Relaxed point defects in SnSe2Ca4S3 (Cmcm)

Each is one defect in a periodic cell, named by the atoms that it adds and removes. Nearby atoms may have rearranged, and its site needn't be the most stable one. Unless it was free, the lattice is the bulk crystal's, which may come from another functional.

One interstitial H atom (Ca48HS36Se24Sn12, charge +1), relaxed in r2SCAN+rVV10:
121
Lattice="4.0889 0 -8.1788 -8.1778 0 -8.1788 2.0444 28.9684 -4.0894" pbc="T T T"
Sn -2.321 27.363 -17.58
Ca -2.054 15.882 -17.394
S -2.083 18.703 -17.394
Ca -2.114 21.484 -17.407
Se -2.157 24.511 -17.386
Se -3.975 4.443 -15.365
S -4.13 21.488 -15.352
Ca -4.204 24.24 -15.37
Sn -3.703 1.562 -15.282
Ca -3.997 7.45 -15.347
S -4.027 10.233 -15.348
Ca -4.063 13.068 -15.345
S -4.094 15.88 -15.346
S -0.012 15.89 -15.346
Ca -4.134 18.685 -15.348
Ca -0.041 18.707 -15.345
S -0.084 21.554 -15.345
Ca -0.108 24.367 -15.324
Se -4.311 27.192 -15.269
Se -0.227 27.254 -15.268
Se -1.912 1.699 -13.302
Ca -1.93 4.588 -13.303
S -1.955 7.405 -13.308
Ca -1.984 10.249 -13.3
S -2.017 13.057 -13.303
Ca -2.054 15.886 -13.3
Ca 2.03 15.888 -13.302
S -2.084 18.71 -13.303
S 1.997 18.72 -13.301
Ca -2.114 21.5 -13.291
Ca 1.971 21.527 -13.302
Se -2.159 24.542 -13.278
Se 1.931 24.572 -13.308
Sn -2.368 27.425 -13.294
Sn 1.608 27.539 -13.285
Se -3.975 4.426 -11.272
Se 0.111 4.411 -11.26
Ca -3.997 7.431 -11.261
Ca 0.083 7.432 -11.263
S -4.03 10.227 -11.26
S 0.059 10.228 -11.254
Ca -4.059 13.066 -11.255
Ca 0.027 13.071 -11.256
S -4.098 15.883 -11.257
S -0.011 15.892 -11.254
S 4.078 15.888 -11.26
Ca -4.129 18.697 -11.258
Ca -0.044 18.71 -11.256
Ca 4.041 18.705 -11.259
S 4.02 21.536 -11.267
S -0.086 21.551 -11.263
Ca -4.211 24.34 -11.26
Ca 3.984 24.364 -11.281
Se 3.912 27.271 -11.262
Sn -3.746 1.401 -11.224
Sn 0.271 1.389 -11.238
S -4.152 21.529 -11.248
Ca -0.07 24.373 -11.21
Se -4.321 27.235 -11.217
Se -0.19 27.278 -11.153
Se -5.977 1.745 -9.218
Se -1.923 1.704 -9.217
Se 2.102 1.779 -9.235
Ca -6.003 4.611 -9.225
Ca -1.944 4.582 -9.226
Ca 2.14 4.646 -9.223
S -6.046 7.414 -9.215
S -1.951 7.402 -9.213
S 2.134 7.419 -9.216
Ca -1.988 10.248 -9.213
Ca -6.071 10.252 -9.214
Ca 2.102 10.256 -9.213
S -6.106 13.056 -9.21
S -2.015 13.057 -9.211
S 2.066 13.057 -9.211
Ca -2.058 15.888 -9.211
Ca 2.032 15.885 -9.212
S -2.087 18.718 -9.212
S 1.996 18.709 -9.215
Ca -2.117 21.521 -9.204
Ca 1.968 21.519 -9.217
Se 1.966 24.445 -9.215
Se -2.164 24.558 -9.19
Sn -2.46 27.461 -9.21
Sn 1.512 28.03 -9.174
Sn -3.767 1.423 -7.163
Se -3.977 4.419 -7.171
Se 0.108 4.418 -7.17
Ca -3.998 7.434 -7.172
Ca 0.085 7.439 -7.169
S -4.031 10.229 -7.168
S 0.056 10.229 -7.168
Ca -4.059 13.069 -7.167
Ca 0.025 13.07 -7.164
S -0.013 15.891 -7.169
Ca -0.045 18.713 -7.167
S -0.093 21.548 -7.169
Ca -0.048 24.393 -7.167
Sn 0.33 1.484 -7.132
Se -0.152 27.33 -7.11
H 3.028 26.28 -6.204
Se -1.963 1.721 -5.122
Se 2.205 1.721 -5.14
Ca -1.949 4.604 -5.132
Ca 2.16 4.598 -5.13
S -1.951 7.406 -5.123
S 2.131 7.408 -5.127
Ca -1.989 10.251 -5.123
Ca 2.105 10.251 -5.125
S -2.018 13.058 -5.121
S 2.069 13.056 -5.119
Ca 2.033 15.883 -5.124
S 2.003 18.703 -5.123
Ca 1.973 21.501 -5.132
Se 1.967 24.417 -5.131
Sn 1.409 28.234 -5.045
Sn 0.416 1.576 -3.057
Se 0.108 4.443 -3.083
Ca 0.093 7.453 -3.082
S 0.059 10.234 -3.081
Ca 0.025 13.071 -3.076

One interstitial H atom (Ca48HS36Se24Sn12, charge -1), loosely relaxed in r2SCAN+rVV10:
121
Lattice="4.0889 0 -8.1788 -8.1778 0 -8.1788 2.0444 28.9684 -4.0894" pbc="T T T"
Ca -2.03 15.891 -17.376
S -2.006 18.688 -17.381
Ca -1.977 21.504 -17.374
Se -1.954 24.444 -17.391
Sn -1.593 27.471 -17.334
Sn -4.518 0.877 -15.356
Se -3.911 27.201 -15.37
Se -4.152 4.611 -15.314
Ca -4.144 7.461 -15.326
S -4.122 10.284 -15.327
Ca -4.095 13.08 -15.332
S -4.074 15.893 -15.33
S 0.02 15.906 -15.335
Ca -4.046 18.708 -15.338
Ca 0.041 18.718 -15.334
S -4.038 21.494 -15.349
S 0.066 21.497 -15.339
Ca -3.975 24.333 -15.33
Ca 0.086 24.378 -15.335
Se 0.133 27.258 -15.302
Sn 2.489 27.571 -13.378
Se -2.217 1.725 -13.25
Ca -2.14 4.634 -13.279
S -2.108 7.493 -13.251
Ca -2.084 10.271 -13.272
S -2.053 13.086 -13.283
Ca -2.026 15.888 -13.287
Ca 2.068 15.892 -13.289
S -2.006 18.674 -13.292
S 2.088 18.695 -13.291
Ca -1.977 21.487 -13.303
Ca 2.108 21.521 -13.307
Se -1.959 24.344 -13.305
Se 2.137 24.473 -13.29
Sn -1.699 27.945 -13.19
Sn -4.534 1.443 -11.305
Sn -0.394 1.383 -11.279
S -4.045 21.453 -11.254
Ca 0.044 24.297 -11.26
Ca 4.175 24.332 -11.255
Se 0.119 27.148 -11.318
Se 4.199 27.185 -11.272
Se -4.186 4.449 -11.216
Se -0.075 4.437 -11.231
Ca -4.155 7.444 -11.233
Ca -0.05 7.436 -11.239
S -4.125 10.278 -11.238
S -0.026 10.276 -11.241
Ca -4.097 13.076 -11.242
Ca -0.002 13.077 -11.242
S -4.074 15.885 -11.243
S 0.024 15.89 -11.246
S 4.105 15.894 -11.242
Ca -4.047 18.691 -11.246
Ca 0.041 18.705 -11.248
Ca 4.131 18.713 -11.248
S 0.085 21.482 -11.25
S 4.153 21.509 -11.25
Ca -3.966 24.248 -11.245
Se -3.953 27.046 -11.243
H -2.002 28.961 -11.188
Sn -1.817 27.872 -9.502
Se -6.357 1.705 -9.203
Ca -6.243 4.614 -9.174
Ca -2.103 4.642 -9.163
S -6.2 7.489 -9.217
S -2.096 7.489 -9.216
S 1.989 7.46 -9.21
Ca 2.012 10.249 -9.199
Ca -6.176 10.269 -9.205
Ca -2.068 10.268 -9.207
S -6.142 13.086 -9.199
S -2.048 13.082 -9.199
S 2.04 13.074 -9.199
Ca -2.021 15.886 -9.2
Ca 2.064 15.885 -9.198
S -2.003 18.674 -9.199
S 2.087 18.689 -9.204
Ca -1.982 21.491 -9.198
Ca 2.106 21.508 -9.201
Se -1.96 24.353 -9.198
Se 2.136 24.466 -9.211
Se -2.194 1.725 -9.123
Se 1.931 1.681 -9.102
Ca 1.972 4.579 -9.137
Sn 2.408 27.446 -9.128
Sn -4.411 1.898 -7.163
S -4.119 10.345 -7.151
S -0.031 10.282 -7.152
Ca -4.095 13.11 -7.153
Ca -0.002 13.079 -7.154
S 0.021 15.894 -7.156
Ca 0.042 18.712 -7.157
S 0.077 21.503 -7.154
Ca 0.059 24.363 -7.182
Se 0.195 27.219 -7.186
Sn -0.517 0.881 -7.13
Se -0.087 4.599 -7.145
Se -4.173 4.845 -7.143
Ca -0.052 7.457 -7.148
Ca -4.147 7.6 -7.146
Se 1.895 1.701 -5.195
Sn 2.354 27.389 -5.207
Se -2.22 1.699 -5.149
Ca -2.114 4.614 -5.133
Ca 1.97 4.59 -5.147
S -2.094 7.485 -5.082
S 1.986 7.464 -5.083
Ca -2.069 10.266 -5.097
Ca 2.009 10.251 -5.102
S -2.047 13.085 -5.107
S 2.04 13.074 -5.108
Ca 2.06 15.883 -5.108
S 2.086 18.683 -5.116
Ca 2.106 21.497 -5.123
Se 2.137 24.445 -5.127
Se -0.098 4.443 -3.068
Ca -0.06 7.44 -3.059
S -0.034 10.277 -3.061
Ca -0.005 13.079 -3.066
Sn -0.317 1.445 -2.998

One interstitial H atom (Ca48HS36Se24Sn12, atomic moments summing to 0.7 μB), relaxed in r2SCAN+rVV10:
121
Lattice="4.0889 0 -8.1788 -8.1778 0 -8.1788 2.0444 28.9684 -4.0894" pbc="T T T"
Ca -2.02 15.887 -17.377
S -1.997 18.694 -17.384
Ca -1.956 21.493 -17.388
Se -1.932 24.478 -17.406
Sn -1.612 27.436 -17.355
S -4.013 21.506 -15.362
S 0.09 21.514 -15.352
Se -3.893 27.228 -15.365
Sn -4.599 0.884 -15.324
Se -4.177 4.583 -15.312
Ca -4.16 7.471 -15.32
S -4.135 10.278 -15.326
Ca -4.099 13.077 -15.33
S -4.069 15.884 -15.338
S 0.025 15.895 -15.334
Ca -4.037 18.692 -15.34
Ca 0.055 18.702 -15.343
Ca -3.954 24.346 -15.337
Ca 0.101 24.383 -15.347
Se 0.132 27.281 -15.324
Sn 2.467 27.498 -13.376
Se -2.173 1.733 -13.314
Ca -2.175 4.638 -13.278
S -2.116 7.473 -13.255
Ca -2.098 10.274 -13.274
S -2.052 13.082 -13.284
Ca -2.022 15.883 -13.291
Ca 2.069 15.891 -13.288
S -1.99 18.688 -13.295
S 2.101 18.705 -13.301
Ca -1.958 21.493 -13.314
Ca 2.124 21.514 -13.312
Se -1.931 24.401 -13.314
Se 2.16 24.519 -13.305
Sn -1.668 27.88 -13.218
Sn -4.518 1.476 -11.318
Sn -0.405 1.461 -11.259
Ca -4.039 18.686 -11.251
Ca 0.059 18.696 -11.252
Ca 4.14 18.701 -11.253
S -4.018 21.474 -11.263
S 0.097 21.502 -11.256
S 4.173 21.522 -11.261
Ca -3.955 24.269 -11.278
Ca 0.072 24.315 -11.274
Ca 4.206 24.338 -11.272
Se -3.952 27.075 -11.279
Se 0.131 27.177 -11.303
Se 4.209 27.198 -11.295
Se -4.206 4.419 -11.209
Se -0.1 4.41 -11.231
Ca -4.168 7.456 -11.232
Ca -0.071 7.455 -11.23
S -4.137 10.274 -11.231
S -0.041 10.274 -11.243
Ca -4.101 13.079 -11.244
Ca -0.007 13.081 -11.242
S -4.066 15.884 -11.244
S 0.022 15.888 -11.247
S 4.112 15.89 -11.243
Sn -1.712 27.723 -9.321
Se -6.269 1.673 -9.166
Ca -6.271 4.607 -9.17
Ca -2.118 4.633 -9.159
S -6.209 7.463 -9.207
S -2.123 7.467 -9.205
S 1.97 7.453 -9.203
Ca -6.187 10.273 -9.198
Ca -2.081 10.274 -9.2
Ca 2 10.265 -9.196
S -6.146 13.084 -9.199
S -2.055 13.084 -9.2
S 2.037 13.082 -9.196
Ca -2.018 15.887 -9.198
Ca 2.065 15.889 -9.2
S -1.989 18.694 -9.21
S 2.101 18.699 -9.207
Ca -1.965 21.503 -9.211
Ca 2.125 21.502 -9.213
Se -1.942 24.444 -9.22
Se 2.164 24.504 -9.228
Se -2.228 1.717 -9.062
Se 1.898 1.699 -9.101
Ca 1.948 4.592 -9.127
Sn 2.433 27.425 -9.129
Sn -4.463 1.807 -7.164
Ca -4.098 13.098 -7.155
Ca -0.011 13.078 -7.154
S 0.023 15.887 -7.153
Ca 0.054 18.699 -7.166
S 0.086 21.524 -7.167
Ca 0.087 24.385 -7.198
Se 0.167 27.277 -7.234
H -4.076 0.013 -7.067
Sn -0.512 0.871 -7.141
Se -0.109 4.58 -7.136
Se -4.199 4.71 -7.14
Ca -0.072 7.47 -7.14
Ca -4.164 7.556 -7.142
S -4.133 10.312 -7.148
S -0.041 10.278 -7.149
Se 1.87 1.702 -5.155
Se -2.241 1.667 -5.128
Ca -2.127 4.606 -5.123
Ca 1.946 4.595 -5.144
S -2.125 7.461 -5.081
S 1.968 7.454 -5.08
Ca -2.081 10.273 -5.1
Ca 1.999 10.263 -5.101
S -2.055 13.086 -5.108
S 2.032 13.079 -5.109
Ca 2.068 15.885 -5.111
S 2.092 18.694 -5.119
Ca 2.127 21.494 -5.136
Se 2.149 24.48 -5.149
Sn 2.456 27.424 -5.12
Se -0.119 4.416 -3.057
Ca -0.077 7.456 -3.054
S -0.045 10.273 -3.059
Ca -0.012 13.079 -3.065
Sn -0.401 1.489 -3.001
